Relaxed surfaces of KInTe2 (I4/mcm)

Miller indices refer to the conventional cell with roughly a = 8.6 Å, c = 7.3 Å. A slab's termination, or an adsorbate's site, needn't be the most stable one. Unless it was free, the lattice is the bulk crystal's, which may come from another functional.

A (110) slab (6 In, 6 K and 12 Te atoms), relaxed in r2SCAN+rVV10:
24
Lattice="7.1007 0 0 -3.3184 6.2777 0 0 0 33.8063" pbc="T T F"
K 2.837 4.708 8.1
Te 4.496 1.569 8.623
In 3.531 0.027 10.805
In -1.64 3.112 10.805
Te 1.117 3.622 10.823
Te -2.545 5.795 10.823
Te 4.496 1.569 12.959
K 0.946 1.569 13.861
K 2.837 4.708 13.857
Te -0.714 4.708 14.751
Te 6.338 0.461 16.903
Te 2.654 2.678 16.903
In -1.659 3.141 16.903
In 0.232 6.275 16.903
Te -0.714 4.708 19.055
K 0.946 1.569 19.946
K 2.837 4.708 19.949
Te 4.496 1.569 20.847
In 3.531 0.027 23.001
In -1.64 3.112 23.001
Te 1.117 3.622 22.984
Te -2.545 5.795 22.984
Te 4.496 1.569 25.184
K 2.837 4.708 25.706

A (110) slab (6 In, 6 K and 12 Te atoms), relaxed in r2SCAN+rVV10 with the first 12 atoms held:
24
Lattice="7.1007 0 0 -3.3184 6.2777 0 0 0 32.9174" pbc="T T F"
Te 4.496 1.569 12.973
K 0.946 1.569 13.862
K 2.837 4.708 13.862
Te -0.714 4.708 14.751
In 3.55 0 16.903
Te 6.339 0.459 16.903
Te 2.653 2.68 16.903
In -1.659 3.139 16.903
Te -0.714 4.708 19.055
K 0.946 1.569 19.944
K 2.837 4.708 19.944
Te 4.496 1.569 20.833
K 0.946 1.569 8.133
K 2.837 4.708 8.133
Te 4.496 1.569 8.349
In 3.568 0.029 10.801
In 5.424 3.109 10.801
Te 1.149 3.586 10.804
Te -2.576 5.831 10.804
In -1.655 3.146 23.017
Te 1.123 3.602 22.968
Te -2.55 5.815 22.968
In 0.228 6.271 23.017
Te 4.496 1.569 25.093

A (100) slab (6 In, 6 K and 12 Te atoms), relaxed in r2SCAN+rVV10:
24
Lattice="7.3291 0 0 0 8.6014 0 0 0 27.205" pbc="T T F"
Te 3.665 1.557 7.734
Te 0 7.045 7.734
In 1.832 0 9.192
In 5.497 0 9.192
K 1.832 4.301 9.401
K 5.497 4.301 9.401
Te 0 1.524 10.74
Te 3.665 7.077 10.74
Te 3.665 2.762 12.101
Te 0 5.84 12.101
K 1.832 0 13.602
K 5.497 0 13.602
In 1.832 4.301 13.602
In 5.497 4.301 13.602
Te 0 2.762 15.104
Te 3.665 5.84 15.104
Te 3.665 1.524 16.465
Te 0 7.077 16.465
K 1.832 4.301 17.804
K 5.497 4.301 17.804
In 1.832 0 18.013
In 5.497 0 18.013
Te 0 1.557 19.471
Te 3.665 7.045 19.471

A (211) slab (8 In, 8 K and 16 Te atoms), relaxed in r2SCAN+rVV10:
32
Lattice="7.1007 0 0 -1.4272 11.2099 0 0 0 27.4811" pbc="T T F"
K 3.035 7.507 7.798
Te 0.667 1.242 8.014
In 3.301 1.897 8.49
Te 4.449 4.287 8.507
Te -0.643 7.712 8.492
Te 2.965 10.669 9.256
K 0.908 4.67 9.496
In 0.163 10.228 9.463
K 6.136 2.035 11.167
In 5.496 7.565 11.164
Te 2.696 7.237 11.417
Te 2.584 2.471 11.966
Te -0.726 10.062 12.135
Te 6.361 5.327 12.648
In 3.568 4.966 12.838
K 2.832 10.554 12.892
In 1.642 2.297 14.643
K 0.95 7.919 14.589
Te 5.95 1.936 14.833
Te 4.508 8.411 15.346
Te 2.625 4.792 15.515
Te 2.514 0.027 16.064
K 6.174 5.229 16.314
In 5.387 10.908 16.317
K 4.301 2.593 17.986
In 3.619 8.245 18.018
Te 0.818 7.804 18.225
Te 0.76 2.976 18.974
In 1.908 5.367 18.991
Te 4.426 10.761 18.989
Te 4.542 6.021 19.467
K 0.748 10.966 19.683

A (301) slab (8 In, 8 K and 16 Te atoms), relaxed in r2SCAN+rVV10:
32
Lattice="8.6014 0 0 -4.3007 11.8049 0 0 0 26.4047" pbc="T T F"
Te 6.988 1.001 7.776
K 4.331 3.807 8.482
Te -2.718 9.365 8.999
Te -1.432 5.685 9.146
In -0.647 3.166 9.2
In 4.342 11.573 9.731
K 0.009 11.729 9.923
Te 1.548 2.075 10.523
Te 2.71 6.045 10.494
In 4.392 8.233 11.096
K -0.023 8.219 11.251
Te 5.789 2.614 11.804
Te 2.796 10.471 11.827
In 4.289 4.906 12.508
K -0.037 4.901 12.602
Te -1.516 10.934 13.113
Te 5.817 7.138 13.291
K 0.037 1.366 13.802
In 4.313 1.362 13.897
Te 2.812 3.654 14.601
Te 1.505 7.601 14.578
K 4.324 9.853 15.153
In -0.092 9.839 15.309
Te 5.891 0.222 15.911
Te 7.054 4.192 15.881
K 4.292 6.343 16.482
In -0.041 6.499 16.673
In 0.647 3.101 17.205
Te 1.432 0.583 17.259
Te -1.583 8.707 17.406
K 4.27 2.46 17.922
Te 1.614 5.266 18.629
